Relaxed structures: P-3m1 HfSe2(0001) on Fd-3m Si(111)

7 cells of HfSe2(0001) on 7 of Si(111), with [4-510] along [2-31]; the film is strained by +2.3% and +2.3% in the plane and −1.5% along its normal. The learned potential PET-MAD placed the film on the substrate, for up to three pairs of terminations. DFT then relaxed up to 6 Å on each side of the interface, with the rest of the substrate held and the rest of the film rigid, and the same atoms of each slab alone.

The interface (7 H, 28 Hf, 56 Se and 112 Si atoms), relaxed in r2SCAN+rVV10:
203
Lattice="-1.9202 9.9774 0 -7.6806 -6.6516 0 0 0 61.44" pbc="T T F"
H -5.749 -3.32 6.822
H -7.669 0.006 6.822
H -3.829 0.006 6.822
H -9.589 3.332 6.822
H -5.749 3.332 6.822
H -1.909 3.332 6.822
H -3.829 6.657 6.822
Si -5.752 -3.322 8.315
Si -7.672 0.004 8.315
Si -3.832 0.004 8.315
Si -9.592 3.33 8.315
Si -5.752 3.33 8.315
Si -1.911 3.33 8.315
Si -3.832 6.655 8.315
Si -7.673 -2.215 9.072
Si -3.833 -2.215 9.072
Si -5.753 1.111 9.072
Si -1.913 1.111 9.072
Si -7.673 4.437 9.072
Si -3.833 4.437 9.072
Si -1.912 7.763 9.072
Si -7.671 -2.214 11.421
Si -3.831 -2.214 11.421
Si -5.751 1.112 11.421
Si -1.911 1.112 11.421
Si -7.671 4.438 11.421
Si -3.831 4.438 11.421
Si -1.911 7.764 11.421
Si -7.671 -4.431 12.2
Si -5.751 -1.106 12.2
Si -1.911 -1.106 12.2
Si -7.671 2.22 12.2
Si -3.831 2.22 12.2
Si -5.751 5.546 12.2
Si -1.91 5.546 12.2
Si -7.681 -4.434 14.547
Si -5.76 -1.109 14.547
Si -1.92 -1.109 14.547
Si -7.681 2.217 14.547
Si -3.84 2.217 14.547
Si -5.76 5.543 14.547
Si -1.92 5.543 14.547
Si -5.76 -3.326 15.331
Si -7.681 0 15.331
Si -3.84 0 15.331
Si 0 0 15.331
Si -5.76 3.326 15.331
Si -1.92 3.326 15.331
Si -3.84 6.652 15.331
Si -5.76 -3.326 17.683
Si -7.681 0 17.683
Si -3.84 0 17.683
Si 0 0 17.683
Si -5.76 3.326 17.683
Si -1.92 3.326 17.683
Si -3.84 6.652 17.683
Si -7.681 -2.217 18.466
Si -3.84 -2.217 18.466
Si -5.76 1.109 18.466
Si -1.92 1.109 18.466
Si -7.681 4.434 18.466
Si -3.84 4.434 18.466
Si -1.92 7.76 18.466
Si -7.681 -2.217 20.818
Si -3.84 -2.217 20.818
Si -5.76 1.109 20.818
Si -1.92 1.109 20.818
Si -7.681 4.434 20.818
Si -3.84 4.434 20.818
Si -1.92 7.76 20.818
Si -7.681 -4.434 21.602
Si -5.76 -1.109 21.602
Si -1.92 -1.109 21.602
Si -7.681 2.217 21.602
Si -3.84 2.217 21.602
Si -5.76 5.543 21.602
Si -1.92 5.543 21.602
Si -7.681 -4.434 23.954
Si -5.76 -1.109 23.954
Si -1.92 -1.109 23.954
Si -7.681 2.217 23.954
Si -3.84 2.217 23.954
Si -5.76 5.543 23.954
Si -1.92 5.543 23.954
Si -5.76 -3.326 24.738
Si -7.681 0 24.738
Si -3.84 0 24.738
Si 0 0 24.738
Si -5.76 3.326 24.738
Si -1.92 3.326 24.738
Si -3.84 6.652 24.738
Si -5.745 -3.312 27.082
Si -7.677 -0.017 27.081
Si -3.863 0.007 27.082
Si -0.005 0.001 27.069
Si -5.761 3.332 27.109
Si -1.928 3.321 27.111
Si -3.836 6.647 27.113
Si -7.698 4.452 27.843
Si -1.895 7.766 27.848
Si -7.667 -2.236 27.871
Si -3.831 -2.194 27.882
Si -5.786 1.107 27.879
Si -1.931 1.082 27.85
Si -3.841 4.433 27.948
Si -7.598 -2.192 30.217
Si -3.896 -2.153 30.234
Si -5.769 1.04 30.23
Si -1.946 1.064 30.203
Si -7.699 4.494 30.192
Si -1.855 7.765 30.202
Si -3.838 4.435 30.333
Si -7.756 -4.425 30.926
Si -1.877 -1.184 30.943
Si -3.858 2.156 30.938
Si -7.623 2.3 30.941
Si -5.797 5.611 30.92
Si -1.839 5.554 30.915
Si -5.765 -1.101 31.27
Se -4.806 -3.489 33.267
Se -8.34 -0.811 33.253
Se -4.199 0.902 33.276
Se -0.755 2.095 33.328
Se -7.432 2.874 33.316
Se -3.408 8.285 33.327
Se -3.871 4.407 33.509
Hf -5.791 -1.121 34.19
Hf -6.322 -4.872 34.944
Hf -8.774 1.177 34.928
Hf -2.233 0.326 34.958
Hf -5.148 2.641 35.025
Hf -1.675 4.143 35.007
Hf -4.745 6.427 35.024
Se -7.048 -2.754 36.221
Se -3.733 -1.402 36.201
Se -6.559 0.781 36.203
Se -1.92 9.94 36.356
Se -3 2.349 36.513
Se -6.091 4.694 36.479
Se -2.505 6.194 36.475
Se -4.951 -3.186 39.469
Se -7.969 -0.81 39.469
Se -4.403 0.615 39.469
Se -0.837 2.041 39.469
Se -7.42 2.991 39.469
Se -3.854 4.416 39.469
Se -3.305 8.217 39.469
Hf -6.323 -4.925 40.985
Hf -5.774 -1.124 40.985
Hf -2.208 0.302 40.985
Hf -8.792 1.252 40.985
Hf -5.226 2.677 40.985
Hf -1.66 4.103 40.985
Hf -4.677 6.478 40.985
Se -7.147 -2.866 42.501
Se -3.581 -1.441 42.501
Se -6.598 0.935 42.501
Se -3.032 2.36 42.501
Se -6.05 4.735 42.501
Se -2.484 6.161 42.501
Se -1.935 9.962 42.501
Se -4.951 -3.186 45.567
Se -7.969 -0.81 45.567
Se -4.403 0.615 45.567
Se -0.837 2.041 45.567
Se -7.42 2.991 45.567
Se -3.854 4.416 45.567
Se -3.305 8.217 45.567
Hf -6.323 -4.925 47.083
Hf -5.774 -1.124 47.083
Hf -2.208 0.302 47.083
Hf -8.792 1.252 47.083
Hf -5.226 2.677 47.083
Hf -1.66 4.103 47.083
Hf -4.677 6.478 47.083
Se -7.147 -2.866 48.599
Se -3.581 -1.441 48.599
Se -6.598 0.935 48.599
Se -3.032 2.36 48.599
Se -6.05 4.735 48.599
Se -2.484 6.161 48.599
Se -1.935 9.962 48.599
Se -4.955 -3.189 51.698
Se -7.973 -0.813 51.698
Se -4.407 0.612 51.698
Se -0.84 2.037 51.698
Se -7.424 2.988 51.698
Se -3.858 4.413 51.698
Se -3.309 8.214 51.698
Hf -6.321 -4.934 53.21
Hf -5.772 -1.133 53.21
Hf -2.206 0.293 53.21
Hf -8.79 1.243 53.21
Hf -5.224 2.668 53.21
Hf -1.658 4.094 53.21
Hf -4.675 6.469 53.21
Se -7.149 -2.87 54.724
Se -3.583 -1.445 54.724
Se -6.6 0.931 54.724
Se -3.034 2.356 54.724
Se -6.051 4.732 54.724
Se -2.485 6.157 54.724
Se -1.937 9.958 54.724

The strained slab of P-3m1 HfSe2(0001) alone (28 Hf and 56 Se atoms), relaxed in r2SCAN+rVV10:
84
Lattice="-1.9202 9.9774 0 -7.6806 -6.6516 0 0 0 34.56" pbc="T T F"
Se -4.945 -3.175 6.576
Se -7.963 -0.799 6.576
Se -4.397 0.626 6.576
Se -0.831 2.051 6.576
Se -7.414 3.002 6.576
Se -3.848 4.427 6.576
Se -3.3 8.228 6.576
Hf -6.316 -4.918 8.097
Hf -5.767 -1.117 8.097
Hf -2.201 0.309 8.097
Hf -8.785 1.259 8.097
Hf -5.219 2.684 8.097
Hf -1.653 4.11 8.097
Hf -4.67 6.485 8.097
Se -7.138 -2.859 9.617
Se -3.572 -1.434 9.617
Se -6.59 0.942 9.617
Se -3.024 2.367 9.617
Se -6.041 4.743 9.617
Se -2.475 6.168 9.617
Se -1.927 9.969 9.617
Se -4.94 -3.176 12.717
Se -7.958 -0.801 12.717
Se -4.392 0.625 12.717
Se -0.826 2.05 12.717
Se -7.409 3 12.717
Se -3.843 4.426 12.717
Se -3.295 8.226 12.717
Hf -6.312 -4.915 14.234
Hf -5.764 -1.114 14.234
Hf -2.198 0.311 14.234
Hf -8.781 1.261 14.234
Hf -5.215 2.687 14.234
Hf -1.649 4.112 14.234
Hf -4.666 6.488 14.234
Se -7.136 -2.857 15.749
Se -3.57 -1.432 15.749
Se -6.587 0.944 15.749
Se -3.021 2.369 15.749
Se -6.039 4.745 15.749
Se -2.473 6.17 15.749
Se -1.924 9.971 15.749
Se -4.94 -3.176 18.815
Se -7.958 -0.801 18.815
Se -4.392 0.625 18.815
Se -0.826 2.05 18.815
Se -7.409 3 18.815
Se -3.843 4.426 18.815
Se -3.295 8.226 18.815
Hf -6.312 -4.915 20.331
Hf -5.764 -1.114 20.331
Hf -2.198 0.311 20.331
Hf -8.781 1.261 20.331
Hf -5.215 2.687 20.331
Hf -1.649 4.112 20.331
Hf -4.666 6.488 20.331
Se -7.136 -2.857 21.847
Se -3.57 -1.432 21.847
Se -6.587 0.944 21.847
Se -3.021 2.369 21.847
Se -6.039 4.745 21.847
Se -2.473 6.17 21.847
Se -1.924 9.971 21.847
Se -4.944 -3.179 24.946
Se -7.962 -0.804 24.946
Se -4.396 0.621 24.946
Se -0.83 2.047 24.946
Se -7.413 2.997 24.946
Se -3.847 4.422 24.946
Se -3.298 8.223 24.946
Hf -6.31 -4.924 26.459
Hf -5.761 -1.123 26.459
Hf -2.195 0.302 26.459
Hf -8.779 1.252 26.459
Hf -5.213 2.678 26.459
Hf -1.647 4.103 26.459
Hf -4.664 6.479 26.459
Se -7.138 -2.861 27.972
Se -3.572 -1.435 27.972
Se -6.589 0.94 27.972
Se -3.023 2.366 27.972
Se -6.04 4.741 27.972
Se -2.474 6.166 27.972
Se -1.926 9.967 27.972
